Relaxed structures from a DFT study of interstitial H in amorphous In-Ga-Zn oxide (In:Ga:Zn = 1:1:2)

They can include metastable forms and reference structures, such as a clean host or a free molecule. Learned potentials proposed many of the starting structures, and made any amorphous part.

A periodic cell (Ga18HIn18O90Zn36, charge +1), relaxed in r2SCAN:
163
Lattice="12.9094 0 0 0 12.9094 0 0 0 12.9094" pbc="T T T"
Ga 9.5 0.162 0.047
O 6.034 6.075 0.139
O 7.475 8.914 0.066
Ga 7.6 2.761 0.162
O 4.226 3.593 0.236
Ga 9.256 8.4 0.231
O 6.441 1.373 0.305
O 2.798 10.434 0.328
Zn 3.918 11.945 0.424
O 2.651 7.211 0.529
O 0.397 4.791 0.562
Ga 3.586 8.823 0.635
In 11.13 5.552 0.654
O 5.837 11.655 0.721
O 0.802 0.129 0.808
O 9.296 6.649 0.775
Ga 12.063 8.905 0.954
O 3.569 0.848 1.133
Zn 7.603 5.913 1.172
Zn 6.363 9.868 1.344
Zn 12.328 11.815 1.262
O 10.319 9.205 1.504
In 0.956 6.678 1.599
O 9.076 12.272 1.611
O 7.629 3.888 1.67
O 10.944 3.707 1.798
Zn 5.235 1.491 1.909
Ga 1.938 0.831 2.021
In 3.198 4.02 2.006
O 4.808 8.876 1.984
Zn 7.201 12.323 2.039
O 0.513 8.647 2.135
O 1.607 2.628 2.284
In 0.002 3.931 2.587
O 12.034 6.082 2.624
Zn 9.324 4.021 2.689
O 7.406 10.466 2.913
Zn 6.125 4.436 3.02
O 1.758 5.26 3.005
O 4.463 5.481 2.968
O 7.007 6.353 3.013
In 9.527 10.51 2.958
O 11.872 10.992 2.984
O 6.514 0.787 3.167
O 4.537 2.852 3.173
In 5.137 7.401 3.375
O 2.073 12.794 3.568
O 12.081 1.123 3.766
Zn 0.074 9.427 3.813
Zn 8.47 7.148 3.865
O 9.059 2.613 4.185
O 9.462 5.429 4.197
O 9.438 8.687 4.323
Ga 11.578 12.298 4.263
Ga 7.462 1.701 4.381
Zn 2.993 5.599 4.444
O 9.807 11.974 4.464
In 11.559 6.21 4.638
Zn 6.481 10.213 4.589
Zn 2.976 11.43 4.602
Zn 0.955 0.874 4.719
O 6.59 3.403 4.75
In 11.002 2.52 4.787
O 12.366 4.107 4.808
O 1.563 10.081 4.829
O 6.075 8.365 4.944
O 4.919 11.375 4.891
Ga 4.701 2.898 5.027
O 3.47 7.342 5.021
O 12.764 7.933 5.212
Zn 8.265 4.277 5.264
O 3.717 4.305 5.663
Zn 1.841 8.258 5.652
O 7.325 0.541 5.794
O 12.555 12.324 5.828
Ga 5.546 12.846 5.772
O 1.485 2.032 6.047
O 4.602 1.457 6.074
Ga 8.993 8.974 6.099
O 7.827 10.441 6.144
Zn 8.795 12.191 6.054
Zn 0.88 10.925 6.464
Zn 0.289 3.375 6.6
H 3.582 4.481 6.635
In 4.853 8.023 6.585
O 11.052 6.275 6.679
O 2.624 11.933 6.652
O 8.252 7.413 6.798
O 11.23 2.347 6.858
O 8.927 4.224 7.04
O 3.074 9.214 7.02
O 10.488 9.329 7.128
Zn 11.631 0.399 7.286
Zn 2.018 0.75 7.335
Ga 9.369 6.029 7.315
In 12.06 7.987 7.465
Ga 3.931 10.896 7.522
O 5.42 12.187 7.559
O 9.847 12.644 7.606
O 5.743 6.559 7.834
O 1.088 7.252 7.753
O 5.422 9.605 7.934
Zn 6.901 10.822 7.879
Ga 10.035 3.147 8.062
O 0.303 10.106 8.146
O 3.191 4.983 8.196
Zn 5.187 1.015 8.435
O 0.975 3.625 8.415
Zn 10.274 10.711 8.362
O 0.24 0.577 8.478
Zn 1.287 5.574 8.709
Zn 7.374 7.274 8.685
In 1.935 8.905 8.82
O 3.15 0.937 8.927
O 5.168 2.887 8.956
Ga 4.458 6.019 8.976
O 8.97 6.16 9.117
O 8.389 10.865 9.061
In 3.117 3.154 9.239
O 11.062 4.12 9.225
Zn 0.01 11.71 9.34
O 3.638 7.683 9.427
O 3.311 10.812 9.369
In 8.845 0.036 9.527
O 9.353 2.105 9.47
Zn 0.164 2.249 9.455
O 11.679 7.184 9.539
O 6.804 0.771 9.817
O 11.053 11.61 9.861
Ga 10.57 5.797 9.957
In 4.925 9.369 10.034
Zn 6.692 2.676 10.065
O 6.837 8.245 10.242
Ga 2.922 12.486 10.192
O 1.243 5.773 10.723
O 4.395 5.43 10.752
O 6.08 10.885 10.789
O 1.435 8.689 10.882
O 1.218 12.118 10.888
Zn 12.846 7.386 11.039
In 7.957 10.021 10.967
O 2.26 2.78 11.104
In 10.454 2.977 11.121
O 12.432 2.327 11.257
In 2.889 6.974 11.352
O 4.082 0.132 11.522
O 6.896 3.729 11.624
O 10.496 4.993 11.642
O 9.803 9.292 11.604
Zn 11.013 10.838 11.609
O 8.492 12.263 11.579
In 6.28 12.722 11.726
Zn 0.982 4.069 11.795
O 4.464 8.441 11.92
Zn 0.048 0.616 12.026
Zn 6.281 7.621 12.019
Zn 1.368 10.375 11.951
Ga 5.346 4.667 12.136
Zn 3.494 1.9 12.317
O 9.237 2.017 12.585
O 11.238 12.625 12.618
O 12.516 10.312 12.789
O 12.194 7.33 12.883

A periodic cell (Ga18HIn18O90Zn36, charge +1), relaxed in HSE06:
163
Lattice="12.9094 0 0 0 12.9094 0 0 0 12.9094" pbc="T T T"
Ga 9.496 0.165 0.041
O 6.053 6.08 0.126
O 7.473 8.914 0.068
Ga 7.598 2.764 0.153
O 4.213 3.62 0.242
Ga 9.25 8.402 0.231
O 6.431 1.384 0.278
O 2.804 10.438 0.336
Zn 3.926 11.954 0.421
O 2.634 7.232 0.515
O 0.396 4.806 0.559
Ga 3.584 8.827 0.637
In 11.135 5.555 0.651
O 5.843 11.664 0.719
O 0.783 0.151 0.828
O 9.307 6.651 0.766
Ga 12.055 8.9 0.957
O 3.563 0.857 1.133
Zn 7.612 5.915 1.169
Zn 6.359 9.873 1.345
Zn 12.324 11.814 1.262
O 10.311 9.206 1.503
In 0.958 6.677 1.591
O 9.081 12.268 1.599
O 7.641 3.889 1.66
O 10.961 3.722 1.797
Zn 5.238 1.494 1.901
Ga 1.937 0.845 2.023
In 3.211 4.02 2.021
O 4.812 8.856 1.977
Zn 7.209 12.32 2.041
O 0.498 8.628 2.134
O 1.61 2.644 2.282
In 0.013 3.948 2.573
O 12.048 6.074 2.631
Zn 9.335 4.002 2.686
O 7.409 10.468 2.911
Zn 6.139 4.448 3.023
O 1.774 5.267 2.987
O 4.473 5.489 2.975
O 7.013 6.362 3.011
In 9.52 10.505 2.954
O 11.871 10.986 2.987
O 6.547 0.819 3.136
O 4.55 2.862 3.175
In 5.147 7.401 3.377
O 2.081 12.809 3.565
O 12.062 1.109 3.779
Zn 0.079 9.416 3.811
Zn 8.495 7.127 3.866
O 9.075 2.611 4.197
O 9.478 5.419 4.199
O 9.423 8.695 4.323
Ga 11.569 12.283 4.263
Ga 7.47 1.707 4.377
Zn 3.005 5.602 4.442
O 9.805 11.952 4.458
In 11.578 6.192 4.64
Zn 6.484 10.211 4.59
Zn 2.979 11.433 4.593
Zn 0.939 0.859 4.718
O 6.604 3.406 4.747
In 11.015 2.519 4.785
O 12.37 4.098 4.796
O 1.566 10.076 4.825
O 6.045 8.372 4.948
O 4.93 11.396 4.865
Ga 4.719 2.905 5.026
O 3.469 7.339 5.031
O 12.765 7.914 5.216
Zn 8.285 4.267 5.276
Zn 1.844 8.262 5.649
O 3.717 4.297 5.663
O 7.328 0.531 5.77
O 12.544 12.313 5.825
Ga 5.549 12.845 5.771
O 1.48 2.009 6.049
Zn 8.795 12.182 6.047
O 4.637 1.47 6.071
Ga 8.999 8.963 6.101
O 7.832 10.428 6.153
Zn 0.886 10.924 6.459
Zn 0.3 3.356 6.602
H 3.59 4.474 6.628
In 4.841 8.031 6.587
O 2.632 11.928 6.649
O 11.048 6.27 6.669
O 11.224 2.344 6.85
O 8.26 7.401 6.796
O 3.072 9.213 7.03
O 8.932 4.221 7.054
O 10.486 9.304 7.145
Zn 11.62 0.391 7.284
Zn 2 0.73 7.347
Ga 9.374 6.025 7.322
In 12.053 7.967 7.467
Ga 3.924 10.897 7.535
O 5.415 12.185 7.55
O 9.835 12.631 7.611
O 5.718 6.577 7.839
O 1.071 7.254 7.77
O 5.407 9.608 7.939
Zn 6.894 10.813 7.873
Ga 10.041 3.14 8.065
O 0.321 10.104 8.141
O 3.191 4.978 8.208
Zn 5.177 1.019 8.423
O 0.978 3.619 8.419
Zn 10.253 10.698 8.374
O 0.228 0.565 8.477
Zn 1.292 5.572 8.72
Zn 7.366 7.26 8.686
In 1.928 8.9 8.817
O 3.14 0.938 8.932
O 5.146 2.888 8.953
Ga 4.442 6.031 8.984
O 8.967 6.157 9.119
O 8.373 10.874 9.072
In 3.108 3.151 9.235
O 11.049 4.12 9.23
Zn 0.017 11.697 9.346
O 3.63 7.697 9.433
O 3.32 10.821 9.376
In 8.83 0.037 9.523
O 9.398 2.076 9.47
Zn 0.166 2.235 9.454
O 11.665 7.172 9.544
O 6.804 0.78 9.816
O 11.067 11.579 9.858
Ga 10.559 5.789 9.966
In 4.925 9.377 10.034
Zn 6.656 2.682 10.068
O 6.83 8.257 10.234
Ga 2.925 12.489 10.2
O 1.256 5.79 10.728
O 4.401 5.467 10.764
O 6.079 10.881 10.807
O 1.43 8.696 10.872
O 1.227 12.119 10.893
Zn 12.844 7.391 11.036
In 7.948 10.019 10.966
O 2.274 2.796 11.101
In 10.461 2.971 11.121
O 12.427 2.32 11.25
In 2.886 6.998 11.349
O 4.089 0.138 11.521
O 6.876 3.73 11.625
O 10.498 4.979 11.646
O 9.781 9.3 11.609
Zn 11.009 10.834 11.613
O 8.489 12.278 11.569
In 6.283 12.722 11.722
Zn 0.999 4.088 11.792
O 4.454 8.457 11.916
Zn 0.034 0.614 12.038
Zn 6.269 7.638 12.018
Zn 1.368 10.374 11.962
Ga 5.339 4.684 12.142
Zn 3.505 1.913 12.319
O 9.236 2.022 12.58
O 11.228 12.62 12.619
O 12.512 10.307 12.799
O 12.184 7.331 12.884

A periodic cell (Ga18HIn18O90Zn36, charge +1), relaxed in r2SCAN:
163
Lattice="12.9094 0 0 0 12.9094 0 0 0 12.9094" pbc="T T T"
Ga 9.39 0.018 0.05
O 5.976 6.061 0.045
O 6.051 1.456 0.139
Ga 7.367 2.731 0.132
O 7.448 8.905 0.051
O 4.233 3.676 0.23
Ga 9.215 8.366 0.227
O 2.74 10.368 0.298
O 0.302 4.843 0.523
In 11.094 5.647 0.531
O 2.628 7.179 0.498
Zn 3.876 11.85 0.517
O 9.223 6.597 0.64
Ga 3.559 8.775 0.591
O 0.94 0.178 0.717
O 5.842 11.635 0.817
Ga 12.022 9.021 0.942
Zn 7.541 5.853 1.082
Zn 12.245 12.135 1.118
O 3.618 0.709 1.293
Zn 6.37 9.826 1.37
O 10.919 3.609 1.517
In 0.895 6.746 1.532
O 10.277 9.139 1.521
O 9.044 11.976 1.528
O 7.569 3.877 1.614
O 4.778 8.866 1.94
Zn 5.263 1.372 2.017
In 3.209 4.09 1.977
O 0.532 8.752 2.036
Ga 1.944 0.888 2.051
O 1.617 2.695 2.158
Zn 7.235 12.198 2.172
In 12.905 3.973 2.487
O 11.921 6.198 2.451
Zn 9.332 3.913 2.57
O 1.723 5.351 2.892
O 6.989 6.422 2.896
O 11.898 11.149 2.858
O 6.806 0.915 2.998
Zn 6.114 4.422 2.958
O 4.474 5.501 2.973
O 7.4 10.367 2.978
In 9.553 10.453 3.003
O 4.597 2.866 3.06
In 5.145 7.416 3.351
O 2.025 0.091 3.679
Zn 8.485 7.172 3.701
Zn 0.161 9.665 3.657
O 12.106 1.248 3.776
O 9.445 5.453 3.968
O 9.126 2.677 4.134
Ga 11.59 12.416 4.195
O 9.471 8.63 4.342
Ga 7.527 1.785 4.393
O 12.232 4.253 4.45
Zn 2.937 5.628 4.388
O 9.836 11.972 4.436
In 11.489 6.274 4.464
Zn 6.424 10.23 4.638
Zn 3 11.653 4.631
O 6.578 3.454 4.726
O 1.616 10.25 4.745
Zn 0.932 1.084 4.848
In 11.09 2.655 4.91
Ga 4.625 2.961 4.921
O 4.935 11.502 4.864
O 3.476 7.357 4.958
O 12.85 8.04 5.034
O 6.058 8.366 4.957
Zn 8.29 4.379 5.133
O 3.282 4.081 5.371
Zn 1.93 8.426 5.409
Ga 5.551 0.029 5.837
O 7.341 0.562 5.752
O 12.528 12.366 5.797
O 4.603 1.547 6.021
Zn 8.814 12.205 6.022
Ga 8.956 8.922 6.107
O 7.833 10.428 6.118
O 1.242 2.078 6.359
Zn 0.877 11.01 6.42
O 11.05 6.407 6.512
In 4.824 7.979 6.575
O 2.603 12.008 6.724
O 10.7 2.02 6.76
Zn 2.13 3.672 6.863
O 8.936 4.324 6.903
O 8.283 7.404 6.932
O 3.013 9.198 6.976
In 12.155 8.118 7.098
O 10.483 9.327 7.082
Zn 11.557 0.36 7.267
Ga 9.486 6.041 7.365
Ga 3.884 10.876 7.507
Zn 1.849 0.742 7.565
O 5.403 12.164 7.561
O 9.794 12.495 7.657
O 5.679 6.513 7.834
Zn 6.879 10.751 7.821
O 0.93 7.202 7.861
O 5.368 9.58 7.89
Ga 9.74 3.015 7.954
O 3.499 4.501 8.105
O 0.295 10.155 8.081
H 5.172 3.369 8.273
Zn 10.229 10.661 8.359
O 0.054 0.664 8.585
Zn 5.145 0.839 8.674
O 1.101 3.7 8.709
Zn 7.379 7.087 8.72
In 1.853 8.863 8.787
Zn 0.545 5.574 8.932
Ga 4.316 5.917 8.87
O 11.049 3.774 8.993
O 3.161 0.939 9.059
O 8.735 2.079 9.148
O 5.288 2.8 9.052
O 8.325 10.775 9.052
O 9.024 5.945 9.161
Zn 12.563 2.508 9.262
O 3.545 7.584 9.358
O 3.305 10.741 9.353
Zn 12.881 11.767 9.354
In 8.689 12.892 9.474
In 3.007 3.164 9.646
O 11.79 6.486 9.641
O 11.044 11.509 9.88
O 6.648 0.634 9.951
Zn 7.077 2.606 9.979
Ga 10.507 5.227 10.047
In 4.896 9.273 9.972
O 6.805 8.153 10.199
Ga 2.976 12.384 10.235
O 4.237 5.253 10.649
O 1.27 5.682 10.85
O 1.319 8.679 10.855
In 7.912 9.934 10.935
O 6.016 10.75 10.856
O 1.25 12.1 10.861
Zn 12.794 7.302 11.035
O 12.598 2.454 11.31
In 2.853 6.922 11.324
Zn 11.011 10.543 11.441
O 2.322 2.486 11.475
O 6.835 3.704 11.54
O 9.752 9.124 11.536
O 8.487 12.133 11.534
O 4.064 12.877 11.615
Zn 0.956 3.981 11.831
O 10.488 4.554 11.754
In 6.233 12.588 11.803
Zn 0.814 0.95 11.866
O 4.407 8.373 11.854
Ga 5.315 4.654 12.029
Zn 6.257 7.625 12
Zn 1.283 10.373 11.955
Zn 3.887 1.81 12.517
In 10.904 2.57 12.523
O 8.928 1.843 12.72
O 12.13 7.457 12.835
O 12.367 10.491 12.778
O 11.171 0.401 12.853

A periodic cell (Ga18HIn18O90Zn36, charge +1), relaxed in HSE06:
163
Lattice="12.9094 0 0 0 12.9094 0 0 0 12.9094" pbc="T T T"
Ga 9.386 0.028 0.036
O 6.012 6.061 0.028
O 6.061 1.456 0.135
Ga 7.371 2.733 0.125
O 7.447 8.904 0.053
O 4.233 3.691 0.235
Ga 9.209 8.369 0.23
O 2.747 10.37 0.307
O 0.301 4.854 0.528
In 11.098 5.649 0.543
O 2.609 7.199 0.482
Zn 3.879 11.861 0.515
Ga 3.56 8.777 0.592
O 0.931 0.199 0.733
O 9.239 6.609 0.67
O 5.844 11.641 0.805
Ga 12.016 9.015 0.948
Zn 7.552 5.856 1.09
Zn 12.243 12.136 1.11
O 3.616 0.722 1.292
Zn 6.365 9.834 1.368
O 10.936 3.61 1.524
In 0.899 6.741 1.53
O 10.27 9.156 1.514
O 9.042 11.983 1.511
O 7.576 3.877 1.608
O 4.784 8.844 1.933
Zn 5.264 1.39 2.013
In 3.221 4.089 1.982
O 0.52 8.731 2.037
Ga 1.948 0.902 2.054
O 1.623 2.709 2.165
Zn 7.236 12.211 2.157
In 0.008 3.986 2.483
O 11.937 6.184 2.464
Zn 9.338 3.895 2.569
O 1.739 5.353 2.879
O 6.994 6.421 2.908
O 11.904 11.15 2.859
O 6.807 0.926 2.991
Zn 6.122 4.432 2.962
O 4.48 5.512 2.962
O 7.397 10.383 2.97
In 9.538 10.46 2.991
O 4.599 2.879 3.07
In 5.155 7.415 3.355
Zn 0.173 9.668 3.646
O 2.035 0.106 3.677
Zn 8.515 7.153 3.693
O 12.092 1.235 3.794
O 9.463 5.443 3.973
O 9.129 2.672 4.14
Ga 11.588 12.402 4.198
O 9.448 8.649 4.333
Ga 7.525 1.786 4.386
O 12.233 4.23 4.441
Zn 2.955 5.627 4.378
O 9.84 11.954 4.431
In 11.51 6.243 4.472
Zn 6.428 10.227 4.632
Zn 3.005 11.657 4.621
O 6.59 3.456 4.722
O 1.625 10.247 4.735
Zn 0.92 1.078 4.847
O 4.945 11.516 4.84
In 11.086 2.644 4.904
Ga 4.641 2.97 4.928
O 3.482 7.354 4.961
O 12.859 8.026 5.033
O 6.031 8.374 4.96
Zn 8.302 4.373 5.143
O 3.327 4.109 5.398
Zn 1.944 8.43 5.4
O 7.345 0.554 5.732
Ga 5.556 0.023 5.827
O 12.521 12.358 5.798
O 4.639 1.555 6.018
Zn 8.815 12.197 6.016
Ga 8.963 8.919 6.102
O 7.836 10.42 6.122
O 1.287 2.071 6.347
Zn 0.888 11.011 6.41
O 11.051 6.416 6.504
In 4.816 7.982 6.576
O 2.61 12.001 6.721
O 10.711 2.034 6.758
Zn 2.141 3.676 6.855
O 8.951 4.333 6.907
O 8.298 7.405 6.938
O 3.013 9.192 6.983
In 12.159 8.128 7.069
O 10.485 9.319 7.084
Zn 11.545 0.359 7.267
Ga 9.497 6.047 7.374
Ga 3.877 10.872 7.518
O 5.398 12.158 7.546
Zn 1.838 0.73 7.567
O 9.777 12.498 7.667
O 5.658 6.522 7.835
Zn 6.869 10.735 7.812
O 0.897 7.204 7.875
O 5.353 9.577 7.896
Ga 9.729 3.008 7.951
O 3.483 4.503 8.145
O 0.317 10.143 8.062
H 5.134 3.383 8.285
Zn 10.207 10.657 8.363
O 0.045 0.654 8.582
Zn 5.133 0.843 8.649
O 1.089 3.69 8.707
Zn 7.373 7.079 8.718
In 1.845 8.845 8.779
Zn 0.534 5.569 8.946
Ga 4.31 5.924 8.885
O 5.263 2.801 9.046
O 11.014 3.739 9.03
O 3.152 0.934 9.061
O 8.69 2.066 9.105
O 8.305 10.786 9.059
O 9.027 5.94 9.163
Zn 12.554 2.501 9.277
O 3.538 7.595 9.36
O 3.316 10.748 9.359
Zn 12.897 11.753 9.351
In 8.639 12.898 9.456
In 2.977 3.139 9.632
O 11.784 6.446 9.681
O 6.622 0.632 9.945
O 11.08 11.449 9.87
Zn 7.05 2.61 9.962
In 4.894 9.279 9.974
Ga 10.491 5.206 10.069
O 6.8 8.165 10.19
Ga 2.98 12.384 10.24
O 4.265 5.307 10.668
O 1.314 8.679 10.842
O 1.292 5.685 10.853
In 7.903 9.935 10.932
O 6.016 10.745 10.869
O 1.26 12.1 10.864
Zn 12.802 7.288 11.048
O 12.597 2.459 11.331
In 2.857 6.935 11.32
Zn 11.021 10.504 11.435
O 2.332 2.498 11.468
O 6.822 3.693 11.537
O 9.726 9.124 11.538
O 8.481 12.16 11.515
O 4.067 12.879 11.614
Zn 0.959 3.99 11.835
O 10.477 4.551 11.782
In 6.225 12.588 11.796
Zn 0.808 0.947 11.874
O 4.4 8.383 11.85
Ga 5.32 4.664 12.034
Zn 6.248 7.639 11.995
Zn 1.29 10.365 11.96
Zn 3.891 1.819 12.517
In 10.908 2.574 12.541
O 8.937 1.855 12.728
O 12.118 7.453 12.844
O 12.37 10.478 12.783
O 11.163 0.411 12.856

A periodic cell (Ga18HIn18O90Zn36, charge +1), relaxed in r2SCAN:
163
Lattice="12.9094 0 0 0 12.9094 0 0 0 12.9094" pbc="T T T"
Ga 9.505 0.139 0.052
Ga 7.609 2.756 0.144
O 7.489 8.909 0.08
O 4.309 3.619 0.249
O 6.059 6.066 0.175
Ga 9.275 8.404 0.217
O 6.423 1.4 0.267
O 2.79 10.459 0.321
Zn 3.918 11.959 0.446
O 0.414 4.823 0.505
O 2.672 7.223 0.519
In 11.157 5.577 0.589
Ga 3.571 8.848 0.601
O 9.333 6.654 0.736
O 0.798 0.208 0.79
O 5.84 11.721 0.771
Ga 12.068 8.936 0.968
Zn 7.705 5.793 1.071
O 3.6 0.847 1.177
Zn 6.386 9.938 1.285
Zn 12.34 11.881 1.267
In 0.948 6.716 1.549
O 10.318 9.181 1.52
O 10.975 3.703 1.6
O 9.082 12.215 1.597
O 7.708 3.848 1.669
Zn 5.298 1.477 1.9
O 4.829 8.933 1.916
Ga 1.949 0.861 2.021
In 3.246 4.068 1.971
O 0.542 8.691 2.123
Zn 7.23 12.315 2.109
O 1.666 2.665 2.28
In 0.005 3.927 2.479
O 12.026 6.15 2.541
Zn 9.462 3.837 2.683
O 1.824 5.336 2.9
O 7.176 6.333 2.931
O 7.38 10.43 2.931
Zn 6.207 4.397 3
In 9.519 10.49 2.958
O 11.87 11.017 2.977
O 4.67 2.934 3.054
O 4.544 5.553 3.074
In 5.413 7.397 3.095
O 6.611 0.844 3.165
O 2.065 12.778 3.557
Zn 8.737 7.082 3.677
O 12.061 1.124 3.796
Zn 0.097 9.439 3.814
O 9.554 5.374 4.129
O 9.192 2.591 4.255
O 9.44 8.695 4.301
Ga 11.515 12.319 4.256
Ga 7.551 1.726 4.419
Zn 3.032 5.573 4.374
O 12.397 4.167 4.544
O 9.752 11.948 4.46
In 11.626 6.166 4.592
Zn 6.388 10.203 4.577
Zn 2.952 11.42 4.639
Zn 0.948 0.799 4.719
O 6.617 3.415 4.757
Ga 4.679 2.921 4.93
O 5.664 8.41 4.856
O 1.589 10.007 4.88
O 4.889 11.421 4.909
In 11.236 2.57 5.012
Zn 8.352 4.259 5.209
O 12.735 7.926 5.211
O 3.299 4.003 5.428
O 7.305 0.563 5.821
O 12.457 12.236 5.843
Ga 5.518 12.903 5.781
O 3.183 6.816 5.854
Zn 1.709 8.235 5.885
O 4.522 1.48 5.965
Zn 8.745 12.18 6.047
Ga 8.969 8.974 6.07
O 7.758 10.407 6.107
O 0.994 1.873 6.199
Zn 1.897 3.465 6.547
Zn 0.83 10.911 6.473
H 3.051 6.184 6.601
O 11.003 6.275 6.626
In 4.864 8.063 6.698
O 2.549 11.963 6.685
O 8.202 7.451 6.801
O 10.843 2.146 6.945
O 8.81 4.274 7.049
O 3.078 9.264 7.05
O 10.45 9.315 7.129
Zn 11.547 0.341 7.283
Ga 9.32 6.053 7.263
Zn 1.806 0.685 7.489
In 11.996 7.957 7.467
Ga 3.894 10.957 7.545
O 5.381 12.231 7.565
O 9.757 12.553 7.643
O 1.06 7.32 7.78
O 5.799 6.599 7.885
Zn 6.885 10.866 7.854
O 5.412 9.659 7.975
Ga 9.838 3.142 8.082
O 3.215 5.089 8.225
O 0.274 10.138 8.188
O 1.21 3.622 8.4
Zn 10.217 10.67 8.388
O 0.072 0.609 8.563
Zn 5.159 1.006 8.55
Zn 1.324 5.616 8.731
Zn 7.431 7.296 8.735
O 3.11 0.962 8.947
In 1.922 8.979 8.869
Ga 4.508 6.063 9.012
O 5.223 2.875 9.067
O 9.014 6.142 9.09
O 8.328 10.818 9.078
Zn 12.803 2.475 9.169
O 11.088 3.986 9.173
In 3.194 3.225 9.366
O 3.637 7.723 9.429
O 3.298 10.846 9.397
Zn 12.845 11.737 9.384
In 8.808 0.007 9.537
O 11.707 7.119 9.505
O 9.073 2.223 9.552
O 6.776 0.707 9.832
Ga 10.613 5.718 9.891
O 10.974 11.603 9.881
Zn 6.918 2.662 9.989
In 4.923 9.393 10.057
Ga 2.895 12.524 10.224
O 6.837 8.241 10.275
O 1.236 5.785 10.717
O 4.417 5.448 10.77
O 1.427 8.707 10.91
O 6.057 10.857 10.906
O 1.191 12.134 10.899
Zn 12.84 7.4 11.021
In 7.949 10.017 10.991
O 12.454 2.38 11.143
O 2.344 2.82 11.209
In 10.449 2.943 11.166
In 2.885 6.973 11.347
O 4.074 0.134 11.547
O 6.96 3.746 11.603
O 10.51 4.976 11.582
O 9.813 9.303 11.603
Zn 11.003 10.866 11.638
O 8.489 12.248 11.59
In 6.271 12.731 11.746
Zn 0.957 4.03 11.758
O 4.467 8.432 11.915
Zn 0.073 0.69 11.972
Zn 6.279 7.621 12.05
Zn 1.343 10.407 11.965
Ga 5.407 4.662 12.112
Zn 3.559 1.912 12.375
O 9.236 1.983 12.596
O 11.254 12.679 12.604
O 12.502 10.355 12.813
O 12.2 7.382 12.854
